Relaxed structures from a DFT study of a vacancy of Se beside a vacancy of Se in the same plane in free-standing monolayer GaSe

They can include metastable forms and reference structures, such as a clean host or a free molecule. Learned potentials proposed many of the starting structures, and made any amorphous part.

A slab (Ga72Se70), relaxed in HSE06:
142
Lattice="22.6561 0 0 -11.328 19.6207 0 0 0 21" pbc="T T F"
Se 0.01 2.117 7.933
Se -1.895 5.429 8.087
Se 9.401 18.462 8.137
Se 18.905 2.138 8.179
Se 3.802 2.178 8.182
Se 1.831 5.468 8.212
Se 17.031 5.457 8.227
Se -3.759 8.748 8.201
Se -0.026 8.749 8.192
Se -1.889 12.036 8.23
Se 11.33 15.216 8.227
Se -7.548 15.254 8.242
Se -3.772 15.288 8.247
Se -9.424 18.5 8.165
Se -5.645 18.539 8.219
Se 5.647 18.505 8.224
Se 7.563 2.202 8.275
Se 11.349 2.203 8.297
Se 15.134 2.188 8.262
Se 5.639 5.464 8.301
Se 9.444 5.458 8.324
Se 13.248 5.457 8.315
Se 3.751 8.694 8.286
Se 7.542 8.702 8.312
Se 11.334 8.702 8.31
Se 15.12 8.706 8.277
Se -5.661 12.003 8.254
Se 1.879 11.993 8.26
Se 5.647 11.954 8.288
Se 9.435 11.954 8.286
Se 13.224 11.964 8.274
Se 3.767 15.248 8.264
Se 7.534 15.213 8.251
Se 0.004 15.289 8.259
Se 1.894 18.548 8.268
Se -1.877 18.559 8.267
Ga 1.8 3.209 9.148
Ga -1.807 3.272 9.209
Ga 11.295 19.608 9.204
Ga -7.554 19.615 9.328
Ga 7.556 19.584 9.338
Ga 7.552 0.012 9.409
Ga 11.341 0.016 9.432
Ga 15.123 0.007 9.407
Ga 5.654 3.271 9.403
Ga 13.259 3.27 9.446
Ga 17.06 3.274 9.363
Ga 3.7 6.509 9.423
Ga 15.177 6.525 9.436
Ga -3.72 6.554 9.384
Ga -0.093 6.563 9.382
Ga -5.632 9.809 9.393
Ga -1.892 9.847 9.375
Ga 1.84 9.801 9.396
Ga 13.24 9.788 9.441
Ga 7.54 13.045 9.429
Ga -7.546 13.079 9.411
Ga -3.773 13.105 9.398
Ga -0.007 13.103 9.403
Ga 3.76 13.069 9.425
Ga 11.332 13.05 9.416
Ga 5.659 16.337 9.401
Ga 9.438 16.316 9.359
Ga 13.208 16.342 9.361
Ga -5.665 16.365 9.39
Ga -1.886 16.373 9.411
Ga 1.893 16.366 9.417
Ga 9.454 3.272 9.454
Ga 7.538 6.53 9.467
Ga 11.354 6.529 9.472
Ga 5.634 9.779 9.45
Ga 9.44 9.785 9.458
Ga -1.345 2.474 11.543
Ga 1.826 3.306 11.623
Ga -0.082 0.139 11.692
Ga 3.738 0.032 11.778
Ga 17.207 3.299 11.811
Ga -3.274 6.536 11.831
Ga -0.603 6.514 11.815
Ga -5.614 9.803 11.848
Ga -1.893 9.878 11.841
Ga 9.454 16.331 11.815
Ga -5.685 16.387 11.846
Ga 13.175 16.392 11.817
Ga 7.585 19.578 11.803
Ga 7.533 0.023 11.866
Ga 11.346 0.025 11.888
Ga 15.152 0.032 11.863
Ga 5.615 3.287 11.859
Ga 9.451 3.275 11.911
Ga 13.311 3.278 11.902
Ga 3.578 6.484 11.884
Ga 7.51 6.526 11.925
Ga 11.385 6.525 11.929
Ga 15.302 6.518 11.895
Ga 1.808 9.774 11.85
Ga 5.615 9.763 11.907
Ga 9.441 9.784 11.915
Ga 13.256 9.783 11.898
Ga -7.553 13.099 11.868
Ga -3.781 13.12 11.854
Ga -0.005 13.113 11.86
Ga 3.755 13.067 11.88
Ga 7.541 13.051 11.885
Ga 11.338 13.057 11.872
Ga 5.671 16.347 11.858
Ga -1.892 16.382 11.868
Ga 1.901 16.379 11.874
Se 3.608 2.219 12.919
Se 19.187 2.182 12.855
Se 1.484 5.342 12.881
Se 17.326 5.462 12.944
Se 9.493 18.532 12.934
Se -9.549 18.662 12.881
Se 7.506 2.197 13.028
Se 11.376 2.201 13.044
Se 15.271 2.217 12.994
Se 5.541 5.44 13.027
Se 13.34 5.456 13.04
Se -3.722 8.725 12.977
Se -0.077 8.686 12.976
Se 3.679 8.666 13.029
Se 15.175 8.708 13.03
Se -5.655 12.008 13.001
Se -1.895 12.046 13.013
Se 1.856 11.973 13.009
Se 5.638 11.964 13.037
Se 9.443 11.981 13.041
Se 13.233 11.984 13.029
Se -7.587 15.317 12.99
Se -3.798 15.306 13.008
Se 0.003 15.296 13.018
Se 3.782 15.264 13.02
Se 7.566 15.259 12.999
Se 11.331 15.263 12.992
Se 5.708 18.541 13.003
Se -5.725 18.58 12.988
Se -1.898 18.565 13.022
Se 1.925 18.565 13.024
Se 9.441 5.451 13.062
Se 7.525 8.706 13.067
Se 11.353 8.713 13.064

A slab (Ga72Se70, charge -1, net moment 1 μB), relaxed in HSE06:
142
Lattice="22.6561 0 0 -11.328 19.6207 0 0 0 21" pbc="T T F"
Se 0.052 2.089 7.93
Se -1.88 5.376 8.144
Se 9.387 18.447 8.11
Se -9.388 18.462 8.091
Se 18.926 2.14 8.194
Se 3.778 2.191 8.196
Se 1.825 5.472 8.206
Se -3.746 8.726 8.221
Se -0.028 8.745 8.208
Se -1.89 12.039 8.234
Se -7.539 15.234 8.234
Se 7.523 15.202 8.234
Se 11.329 15.2 8.21
Se -3.773 15.292 8.249
Se -5.648 18.546 8.223
Se 5.656 18.513 8.243
Se 7.552 2.209 8.296
Se 11.353 2.207 8.323
Se 15.154 2.192 8.3
Se 13.258 5.448 8.343
Se 17.051 5.442 8.266
Se 5.625 5.46 8.31
Se 9.442 5.451 8.341
Se 3.746 8.698 8.281
Se 7.538 8.691 8.312
Se 11.339 8.686 8.317
Se 15.131 8.687 8.294
Se 9.433 11.938 8.275
Se 13.231 11.944 8.268
Se -5.652 11.986 8.257
Se 1.874 12.001 8.26
Se 5.64 11.951 8.275
Se 0.001 15.3 8.264
Se 3.764 15.256 8.266
Se -1.879 18.569 8.278
Se 1.896 18.558 8.282
Ga 11.331 19.56 9.16
Ga 3.748 -0.001 9.319
Ga -1.746 3.185 9.286
Ga 1.792 3.232 9.255
Ga 9.432 16.313 9.333
Ga 13.211 16.343 9.335
Ga 7.541 0.018 9.42
Ga 11.34 0.017 9.448
Ga 15.133 0.006 9.429
Ga 5.619 3.263 9.423
Ga 17.103 3.257 9.409
Ga -3.686 6.524 9.422
Ga -0.086 6.542 9.403
Ga 3.677 6.508 9.43
Ga -5.615 9.793 9.403
Ga -1.887 9.846 9.385
Ga 1.838 9.802 9.396
Ga 5.627 9.776 9.441
Ga 13.248 9.774 9.444
Ga 7.536 13.038 9.412
Ga 11.334 13.039 9.399
Ga -7.54 13.066 9.406
Ga -3.773 13.108 9.399
Ga -0.009 13.11 9.404
Ga 3.76 13.074 9.418
Ga 5.665 16.341 9.4
Ga -5.673 16.371 9.385
Ga -1.892 16.382 9.416
Ga 1.892 16.374 9.423
Ga 7.582 19.598 9.358
Ga 9.443 3.266 9.474
Ga 13.272 3.262 9.475
Ga 7.521 6.517 9.474
Ga 11.356 6.515 9.487
Ga 15.197 6.509 9.462
Ga 9.438 9.772 9.453
Ga 22.5 0.059 11.634
Ga -1.108 2.491 11.604
Ga 1.47 3.296 11.729
Ga 18.949 0.003 11.824
Ga 3.669 0.056 11.773
Ga -1.891 9.897 11.849
Ga 9.434 16.302 11.789
Ga -5.705 16.404 11.841
Ga 13.163 16.403 11.793
Ga 7.503 0.034 11.876
Ga 11.339 0.028 11.904
Ga 15.164 0.032 11.884
Ga 5.508 3.276 11.876
Ga 9.422 3.269 11.931
Ga 13.326 3.269 11.93
Ga 17.289 3.284 11.86
Ga -3.222 6.538 11.867
Ga -0.557 6.534 11.852
Ga 3.54 6.498 11.89
Ga 7.482 6.511 11.931
Ga 11.383 6.512 11.943
Ga 15.327 6.503 11.92
Ga -5.603 9.801 11.858
Ga 1.816 9.797 11.852
Ga 5.609 9.768 11.896
Ga 9.436 9.771 11.909
Ga 13.262 9.771 11.901
Ga 7.534 13.04 11.867
Ga 11.337 13.044 11.854
Ga -7.554 13.096 11.861
Ga -3.788 13.134 11.855
Ga -0.009 13.129 11.86
Ga 3.757 13.08 11.873
Ga -1.903 16.396 11.873
Ga 1.899 16.391 11.879
Ga 5.678 16.358 11.857
Se 3.488 2.234 12.893
Se 19.282 2.191 12.886
Se 1.51 5.438 12.929
Se 9.467 18.46 12.935
Se -9.587 18.634 12.87
Se 7.458 2.206 13.029
Se 15.295 2.215 13.013
Se 5.511 5.446 13.028
Se 17.353 5.464 12.975
Se -3.712 8.742 12.993
Se -0.07 8.737 12.989
Se 3.687 8.696 13.025
Se 15.182 8.706 13.038
Se -5.657 12.013 13.001
Se 1.858 11.999 13.005
Se 5.636 11.966 13.027
Se 9.439 11.971 13.023
Se 13.232 11.976 13.02
Se -1.9 12.071 13.015
Se 7.557 15.231 12.988
Se 11.326 15.244 12.96
Se -7.601 15.312 12.971
Se -3.814 15.322 13.005
Se -0.004 15.311 13.019
Se 3.783 15.273 13.015
Se 5.722 18.543 13.004
Se -5.765 18.595 12.973
Se -1.916 18.574 13.029
Se 1.922 18.57 13.036
Se 11.366 2.203 13.057
Se 9.428 5.45 13.07
Se 13.345 5.454 13.057
Se 7.518 8.703 13.058
Se 11.352 8.708 13.064

A slab (Ga72Se70, charge -2), relaxed in HSE06:
142
Lattice="22.6561 0 0 -11.328 19.6207 0 0 0 21" pbc="T T F"
Se 0.089 2.051 7.96
Se -9.338 18.431 7.974
Se 9.365 18.427 8.018
Se 18.952 2.138 8.184
Se 3.774 2.205 8.171
Se -1.852 5.323 8.172
Se 1.838 5.47 8.175
Se -3.727 8.705 8.209
Se -0.023 8.732 8.199
Se 3.754 8.701 8.244
Se 5.642 11.947 8.226
Se 9.442 11.929 8.227
Se 13.246 11.933 8.228
Se -5.635 11.969 8.23
Se -1.883 12.035 8.207
Se 1.876 11.999 8.228
Se -7.522 15.216 8.191
Se 7.517 15.186 8.179
Se 11.338 15.195 8.157
Se -3.765 15.29 8.215
Se 0.005 15.301 8.235
Se 3.763 15.256 8.229
Se 5.665 18.514 8.224
Se -5.641 18.55 8.193
Se 7.558 2.211 8.272
Se 11.365 2.205 8.304
Se 15.175 2.193 8.295
Se 9.456 5.446 8.316
Se 13.279 5.44 8.327
Se 17.079 5.428 8.271
Se 5.633 5.456 8.284
Se 7.549 8.685 8.274
Se 11.355 8.676 8.286
Se 15.151 8.674 8.275
Se -1.873 18.57 8.251
Se 1.903 18.56 8.256
Ga 11.363 19.459 9.129
Ga 3.729 0.005 9.272
Ga 1.803 3.241 9.34
Ga 11.344 13.041 9.346
Ga 9.43 16.321 9.264
Ga -9.431 16.36 9.272
Ga -5.671 16.375 9.345
Ga 7.618 19.596 9.332
Ga 7.541 0.019 9.392
Ga 11.346 0.015 9.424
Ga 15.145 0.001 9.41
Ga -1.693 3.102 9.366
Ga 17.143 3.237 9.413
Ga 5.607 3.254 9.402
Ga -3.639 6.496 9.423
Ga -0.061 6.511 9.394
Ga 3.674 6.504 9.399
Ga 7.524 6.511 9.441
Ga -5.592 9.778 9.383
Ga -1.877 9.84 9.365
Ga 1.848 9.797 9.367
Ga 5.634 9.775 9.397
Ga 9.448 9.767 9.411
Ga 13.264 9.768 9.412
Ga 7.54 13.032 9.359
Ga -7.527 13.059 9.368
Ga -3.765 13.108 9.368
Ga -0.003 13.11 9.373
Ga 3.766 13.072 9.377
Ga 5.673 16.337 9.359
Ga -1.889 16.383 9.384
Ga 1.898 16.375 9.391
Ga 9.447 3.26 9.451
Ga 13.287 3.254 9.46
Ga 11.37 6.507 9.461
Ga 15.222 6.496 9.45
Ga 22.413 0.069 11.564
Ga 3.617 0.084 11.734
Ga -1.032 2.444 11.69
Ga 9.422 16.295 11.721
Ga 13.155 16.447 11.733
Ga 7.488 0.04 11.847
Ga 18.975 0.007 11.805
Ga 1.306 3.393 11.803
Ga -5.586 9.8 11.838
Ga 1.832 9.81 11.823
Ga -1.882 9.909 11.828
Ga 7.538 13.033 11.814
Ga 11.346 13.048 11.8
Ga -7.549 13.104 11.822
Ga -3.786 13.145 11.824
Ga -0.004 13.136 11.829
Ga 3.766 13.085 11.833
Ga -5.715 16.418 11.799
Ga -1.907 16.402 11.842
Ga 1.902 16.393 11.848
Ga 5.687 16.352 11.816
Ga 11.337 0.026 11.881
Ga 15.171 0.026 11.864
Ga 5.467 3.269 11.855
Ga 9.416 3.263 11.907
Ga 13.336 3.261 11.915
Ga 17.328 3.266 11.868
Ga -3.175 6.535 11.871
Ga -0.51 6.543 11.854
Ga 3.555 6.529 11.86
Ga 7.486 6.507 11.897
Ga 11.394 6.505 11.917
Ga 15.35 6.493 11.908
Ga 5.623 9.78 11.852
Ga 9.447 9.769 11.867
Ga 13.275 9.77 11.868
Se -9.62 18.642 12.825
Se 3.463 2.249 12.865
Se 19.28 2.169 12.92
Se 7.556 15.206 12.936
Se 11.327 15.244 12.888
Se -7.611 15.318 12.916
Se 9.443 18.395 12.906
Se -5.786 18.606 12.923
Se 7.452 2.21 13
Se 11.366 2.2 13.034
Se 15.297 2.206 12.998
Se 1.576 5.548 12.963
Se 5.523 5.455 12.995
Se 9.436 5.45 13.04
Se 13.354 5.451 13.037
Se 17.369 5.463 12.967
Se 3.716 8.73 12.992
Se 7.53 8.708 13.016
Se 11.362 8.707 13.028
Se 15.192 8.706 13.013
Se -3.698 8.752 12.982
Se -0.055 8.775 12.969
Se -5.653 12.018 12.968
Se 1.868 12.015 12.972
Se 5.646 11.971 12.985
Se 9.449 11.971 12.971
Se 13.236 11.977 12.977
Se -1.898 12.088 12.988
Se -3.821 15.332 12.968
Se -0.004 15.317 12.986
Se 3.787 15.273 12.977
Se 5.724 18.528 12.966
Se -1.923 18.577 12.999
Se 1.919 18.566 13.011

A slab (Ga72Se70, charge +2), relaxed in r2SCAN+rVV10:
142
Lattice="22.5035 0 0 -11.2517 19.4886 0 0 0 21" pbc="T T F"
Se 0.013 2.118 7.933
Se 3.785 2.145 8.205
Se 18.785 2.138 8.228
Se -1.884 5.38 8.225
Se 1.89 5.407 8.199
Se 16.854 5.402 8.235
Se -3.76 8.695 8.232
Se 0.003 8.716 8.196
Se 11.249 15.122 8.244
Se -9.362 18.375 8.221
Se -5.6 18.39 8.232
Se 9.341 18.355 8.196
Se 7.514 2.164 8.286
Se 11.268 2.168 8.308
Se 15.024 2.16 8.286
Se 5.633 5.412 8.278
Se 9.378 5.406 8.31
Se 13.125 5.405 8.304
Se 7.5 8.649 8.302
Se 11.246 8.647 8.303
Se 3.753 8.653 8.284
Se 14.992 8.656 8.289
Se -5.632 11.917 8.276
Se -1.876 11.935 8.263
Se 1.881 11.921 8.279
Se 5.622 11.893 8.294
Se 9.37 11.887 8.29
Se 13.124 11.893 8.283
Se -7.497 15.147 8.259
Se 7.49 15.13 8.272
Se -3.744 15.161 8.274
Se 0.007 15.168 8.283
Se 3.752 15.153 8.289
Se -1.862 18.41 8.284
Se 1.881 18.408 8.288
Se 5.615 18.388 8.25
Ga 22.476 0.012 9.221
Ga 1.808 3.159 9.187
Ga -0.009 6.525 9.225
Ga -1.77 3.16 9.306
Ga 18.741 6.504 9.278
Ga 5.632 3.239 9.417
Ga 16.92 3.227 9.395
Ga 3.757 6.483 9.411
Ga 14.991 6.494 9.439
Ga -1.877 9.774 9.384
Ga 1.885 9.763 9.414
Ga 16.854 9.763 9.425
Ga -3.757 13.007 9.435
Ga 0.005 13.011 9.438
Ga 11.245 12.972 9.44
Ga 14.988 12.994 9.439
Ga -5.625 16.239 9.424
Ga -1.87 16.246 9.445
Ga 5.63 16.234 9.44
Ga 9.379 16.203 9.403
Ga 13.116 16.209 9.397
Ga 7.492 19.45 9.395
Ga -7.475 19.46 9.366
Ga -3.745 19.477 9.435
Ga 3.762 19.473 9.443
Ga 9.387 3.24 9.468
Ga 13.15 3.237 9.464
Ga 7.507 6.491 9.464
Ga 11.249 6.49 9.472
Ga 5.634 9.738 9.459
Ga 9.374 9.733 9.466
Ga 13.112 9.741 9.457
Ga 3.761 12.996 9.453
Ga 7.501 12.975 9.452
Ga 1.882 16.246 9.453
Ga 0.01 19.484 9.459
Ga -1.207 2.446 11.61
Ga 1.73 3.16 11.648
Ga 0.308 6.715 11.629
Ga 22.448 0.058 11.707
Ga 18.403 6.722 11.683
Ga 5.581 3.241 11.849
Ga 17.052 3.229 11.819
Ga -1.88 9.774 11.816
Ga 9.394 16.213 11.835
Ga 13.091 16.239 11.829
Ga -7.508 19.484 11.789
Ga 7.535 19.468 11.834
Ga 11.264 0 11.891
Ga 15.039 0.002 11.876
Ga 9.377 3.239 11.901
Ga 13.188 3.235 11.897
Ga 3.752 6.474 11.852
Ga 7.495 6.488 11.899
Ga 11.248 6.489 11.906
Ga 14.978 6.501 11.881
Ga 5.631 9.732 11.893
Ga 9.372 9.734 11.9
Ga 13.107 9.745 11.891
Ga 1.903 9.775 11.855
Ga 16.824 9.792 11.865
Ga -3.758 13.012 11.867
Ga 0.001 13.011 11.87
Ga 3.764 13.001 11.885
Ga 7.504 12.983 11.886
Ga 11.246 12.977 11.874
Ga 14.975 13.015 11.874
Ga -5.64 16.254 11.858
Ga -1.876 16.252 11.878
Ga 1.887 16.253 11.886
Ga 5.645 16.251 11.875
Ga -3.763 19.484 11.869
Se 3.574 2.177 12.919
Se 19.093 2.218 12.865
Se 1.708 5.281 12.934
Se -9.463 18.501 12.896
Se 7.449 2.162 13.032
Se 15.145 2.184 13.012
Se 5.572 5.387 13.042
Se 16.954 5.398 13.029
Se -0.028 8.628 13.013
Se 3.715 8.62 13.035
Se -3.737 8.666 13.02
Se 15.007 8.658 13.048
Se -5.635 11.931 13.039
Se -1.878 11.899 13.019
Se 1.868 11.905 13.04
Se 13.124 11.91 13.047
Se -7.53 15.198 13.02
Se -3.765 15.17 13.031
Se 0.002 15.164 13.043
Se 3.767 15.167 13.044
Se 7.52 15.166 13.03
Se 11.253 15.156 13.023
Se -5.671 18.427 13.017
Se -1.884 18.416 13.042
Se 1.904 18.422 13.048
Se 5.675 18.431 13.039
Se 9.433 18.418 12.968
Se 11.283 2.167 13.052
Se 9.365 5.402 13.067
Se 13.151 5.403 13.064
Se 7.488 8.646 13.066
Se 11.25 8.653 13.067
Se 5.62 11.897 13.054
Se 9.376 11.904 13.052

A slab (Ga72Se70, charge +2), relaxed in rev-vdW-DF2:
142
Lattice="22.7553 0 0 -11.3777 19.7067 0 0 0 21" pbc="T T F"
Se -0.004 2.145 7.918
Se 1.917 5.472 8.148
Se 0.005 8.818 8.148
Se 9.44 18.563 8.146
Se 3.832 2.168 8.159
Se 7.6 2.188 8.236
Se 15.187 2.183 8.236
Se 18.994 2.16 8.183
Se -1.907 5.438 8.152
Se 5.699 5.473 8.229
Se 13.271 5.466 8.25
Se 17.04 5.46 8.188
Se 7.586 8.747 8.249
Se -3.805 8.8 8.177
Se 3.798 8.753 8.232
Se 15.159 8.755 8.236
Se 5.686 12.028 8.242
Se 9.476 12.022 8.237
Se 13.272 12.029 8.231
Se -5.695 12.053 8.225
Se -1.897 12.07 8.211
Se 1.903 12.055 8.227
Se -7.579 15.316 8.211
Se -3.786 15.332 8.225
Se 0.007 15.337 8.233
Se 3.793 15.323 8.238
Se 7.573 15.301 8.219
Se 11.375 15.294 8.196
Se -9.462 18.579 8.164
Se -5.663 18.597 8.188
Se -1.884 18.616 8.236
Se 1.901 18.614 8.238
Se 5.678 18.595 8.206
Se 11.393 2.192 8.258
Se 9.485 5.468 8.258
Se 11.373 8.745 8.25
Ga 1.831 3.197 9.142
Ga -3.8 6.58 9.224
Ga -0.017 6.596 9.174
Ga 11.353 19.702 9.194
Ga -1.815 3.213 9.326
Ga -7.562 19.675 9.341
Ga 5.701 3.277 9.39
Ga 9.494 3.278 9.437
Ga 13.295 3.275 9.434
Ga 17.107 3.255 9.366
Ga 3.806 6.562 9.38
Ga 7.596 6.567 9.432
Ga 11.377 6.565 9.44
Ga 15.156 6.569 9.407
Ga 9.482 9.845 9.433
Ga -1.899 9.888 9.354
Ga 1.911 9.875 9.385
Ga 5.701 9.851 9.426
Ga 13.258 9.852 9.424
Ga 17.039 9.875 9.393
Ga 3.803 13.143 9.421
Ga 7.586 13.122 9.42
Ga 11.372 13.119 9.408
Ga 15.156 13.14 9.41
Ga -3.799 13.153 9.406
Ga 0.006 13.156 9.408
Ga -5.687 16.419 9.397
Ga -1.892 16.428 9.416
Ga 1.903 16.427 9.423
Ga 5.692 16.415 9.41
Ga 9.481 16.385 9.37
Ga 13.265 16.393 9.367
Ga -3.786 19.696 9.407
Ga 0.009 19.703 9.43
Ga 3.801 19.691 9.415
Ga 7.574 19.671 9.374
Ga 1.826 3.232 11.633
Ga 0.296 6.779 11.616
Ga 22.699 0.036 11.702
Ga -1.241 2.471 11.671
Ga 18.631 6.784 11.667
Ga 5.662 3.281 11.848
Ga 17.231 3.261 11.818
Ga 3.807 6.56 11.849
Ga -1.902 9.884 11.811
Ga 9.495 16.392 11.828
Ga 13.24 16.424 11.827
Ga -7.593 19.699 11.792
Ga 7.612 19.683 11.84
Ga 11.389 -0.001 11.888
Ga 15.201 0.001 11.874
Ga 9.487 3.277 11.897
Ga 13.332 3.273 11.893
Ga 7.586 6.566 11.894
Ga 11.378 6.564 11.9
Ga 15.144 6.577 11.874
Ga 5.699 9.846 11.887
Ga 9.48 9.846 11.893
Ga 1.929 9.885 11.851
Ga 13.255 9.856 11.885
Ga 17.011 9.901 11.859
Ga 3.805 13.146 11.881
Ga 7.589 13.128 11.88
Ga 11.373 13.124 11.869
Ga -3.8 13.156 11.864
Ga 0.001 13.155 11.867
Ga 15.145 13.159 11.871
Ga -5.701 16.433 11.857
Ga -1.897 16.432 11.876
Ga 1.907 16.433 11.883
Ga 5.705 16.428 11.871
Ga -3.803 19.702 11.867
Se 3.64 2.2 12.949
Se 19.266 2.23 12.913
Se -9.566 18.706 12.927
Se 15.302 2.208 13.03
Se 1.741 5.356 12.951
Se 17.144 5.461 13.033
Se -0.027 8.722 13.019
Se -3.779 8.759 13.028
Se -1.899 12.031 13.035
Se -3.806 15.338 13.049
Se 7.602 15.333 13.046
Se 11.378 15.327 13.035
Se -7.613 15.366 13.038
Se -5.731 18.631 13.034
Se 9.533 18.614 12.989
Se 7.543 2.186 13.053
Se 11.409 2.191 13.069
Se 5.644 5.452 13.059
Se 9.474 5.465 13.082
Se 13.299 5.466 13.08
Se 3.763 8.725 13.052
Se 7.577 8.746 13.08
Se 11.378 8.753 13.08
Se 15.174 8.757 13.062
Se 1.889 12.038 13.057
Se 5.685 12.032 13.068
Se 9.483 12.039 13.067
Se 13.271 12.044 13.062
Se -5.697 12.062 13.055
Se 0.001 15.332 13.059
Se 3.806 15.334 13.061
Se -1.905 18.62 13.059
Se 1.922 18.626 13.065
Se 5.73 18.63 13.056

A slab (Ga72Se70, charge +1, net moment 1 μB), relaxed in rev-vdW-DF2:
142
Lattice="22.7553 0 0 -11.3777 19.7067 0 0 0 21" pbc="T T F"
Se 0.011 2.127 7.878
Se -1.903 5.432 8.04
Se 18.986 2.136 8.162
Se 3.824 2.173 8.168
Se 15.188 2.184 8.249
Se 1.871 5.474 8.207
Se 17.071 5.463 8.236
Se -3.783 8.802 8.223
Se -0.017 8.812 8.204
Se -5.687 12.053 8.25
Se -1.896 12.092 8.223
Se -7.578 15.312 8.236
Se 11.377 15.275 8.223
Se 9.442 18.539 8.152
Se -9.46 18.57 8.181
Se -5.665 18.606 8.211
Se 5.674 18.583 8.223
Se 7.594 2.2 8.272
Se 11.394 2.203 8.294
Se 5.672 5.479 8.282
Se 9.481 5.474 8.315
Se 13.288 5.471 8.297
Se 3.78 8.739 8.275
Se 7.576 8.738 8.304
Se 11.375 8.736 8.302
Se 15.171 8.747 8.265
Se 5.677 12.011 8.287
Se 9.473 12.004 8.282
Se 13.277 12.015 8.27
Se 1.893 12.052 8.258
Se -3.787 15.346 8.25
Se 3.789 15.315 8.269
Se 7.57 15.282 8.252
Se 0.008 15.351 8.261
Se -1.884 18.631 8.265
Se 1.902 18.622 8.266
Ga 22.726 0.008 9.18
Ga -1.812 3.247 9.225
Ga 1.815 3.188 9.167
Ga -3.734 6.559 9.274
Ga -0.086 6.577 9.263
Ga 7.587 0.001 9.434
Ga 17.122 3.246 9.379
Ga 5.679 3.276 9.423
Ga 3.754 6.547 9.438
Ga -5.696 9.866 9.422
Ga -1.897 9.921 9.41
Ga 1.886 9.864 9.424
Ga 11.376 13.102 9.442
Ga 15.169 13.132 9.438
Ga -3.793 13.161 9.429
Ga -0.001 13.163 9.434
Ga -5.69 16.429 9.418
Ga -1.892 16.44 9.441
Ga 1.904 16.434 9.449
Ga 5.689 16.408 9.434
Ga 9.483 16.373 9.391
Ga 13.266 16.388 9.387
Ga -7.567 19.689 9.356
Ga 3.807 19.701 9.434
Ga 7.58 19.664 9.371
Ga 11.389 0.007 9.459
Ga 9.49 3.279 9.478
Ga 13.308 3.277 9.468
Ga 7.574 6.556 9.487
Ga 11.39 6.555 9.491
Ga 15.194 6.564 9.452
Ga 5.675 9.829 9.473
Ga 9.478 9.827 9.481
Ga 13.278 9.834 9.463
Ga 3.787 13.132 9.456
Ga 7.578 13.105 9.457
Ga -1.242 2.54 11.584
Ga 1.702 3.225 11.65
Ga 22.698 0.064 11.688
Ga -0.448 6.578 11.743
Ga 3.768 0.021 11.806
Ga 17.283 3.287 11.825
Ga -3.436 6.604 11.766
Ga 9.501 16.386 11.849
Ga 13.241 16.422 11.844
Ga 7.628 19.681 11.834
Ga 7.567 0.013 11.894
Ga 11.396 0.017 11.917
Ga 15.22 0.026 11.893
Ga 5.615 3.288 11.881
Ga 9.481 3.281 11.937
Ga 13.362 3.285 11.927
Ga 3.638 6.515 11.9
Ga 7.542 6.549 11.947
Ga 15.295 6.558 11.911
Ga 1.859 9.836 11.879
Ga 5.655 9.812 11.933
Ga 9.476 9.824 11.941
Ga 13.29 9.828 11.923
Ga -5.682 9.859 11.878
Ga -1.9 9.943 11.868
Ga -7.591 13.147 11.898
Ga 3.782 13.13 11.915
Ga 7.579 13.11 11.917
Ga 11.38 13.105 11.902
Ga -3.8 13.174 11.888
Ga 0.001 13.171 11.894
Ga 5.705 16.426 11.894
Ga -5.709 16.452 11.877
Ga -1.897 16.45 11.9
Ga 1.914 16.45 11.907
Ga 11.414 6.55 11.952
Se 19.32 2.225 12.881
Se 1.499 5.36 12.87
Se 17.368 5.491 12.942
Se -9.577 18.71 12.923
Se 3.578 2.221 12.952
Se 15.344 2.227 13.047
Se -3.742 8.75 12.998
Se -0.073 8.711 12.996
Se 9.547 18.619 12.985
Se -5.747 18.652 13.049
Se 7.521 2.199 13.077
Se 11.421 2.205 13.096
Se 5.567 5.45 13.083
Se 9.473 5.467 13.116
Se 13.374 5.472 13.1
Se 3.708 8.7 13.082
Se 7.557 8.736 13.122
Se 11.392 8.745 13.118
Se 15.221 8.744 13.087
Se 1.869 12.026 13.075
Se 5.668 12.017 13.098
Se 9.482 12.027 13.1
Se 13.286 12.031 13.087
Se -5.681 12.053 13.067
Se -1.901 12.095 13.08
Se 3.805 15.335 13.082
Se 7.604 15.328 13.066
Se 11.382 15.317 13.055
Se -7.612 15.367 13.054
Se -3.813 15.365 13.065
Se 0.007 15.358 13.078
Se -1.906 18.64 13.081
Se 1.937 18.646 13.083
Se 5.746 18.635 13.063
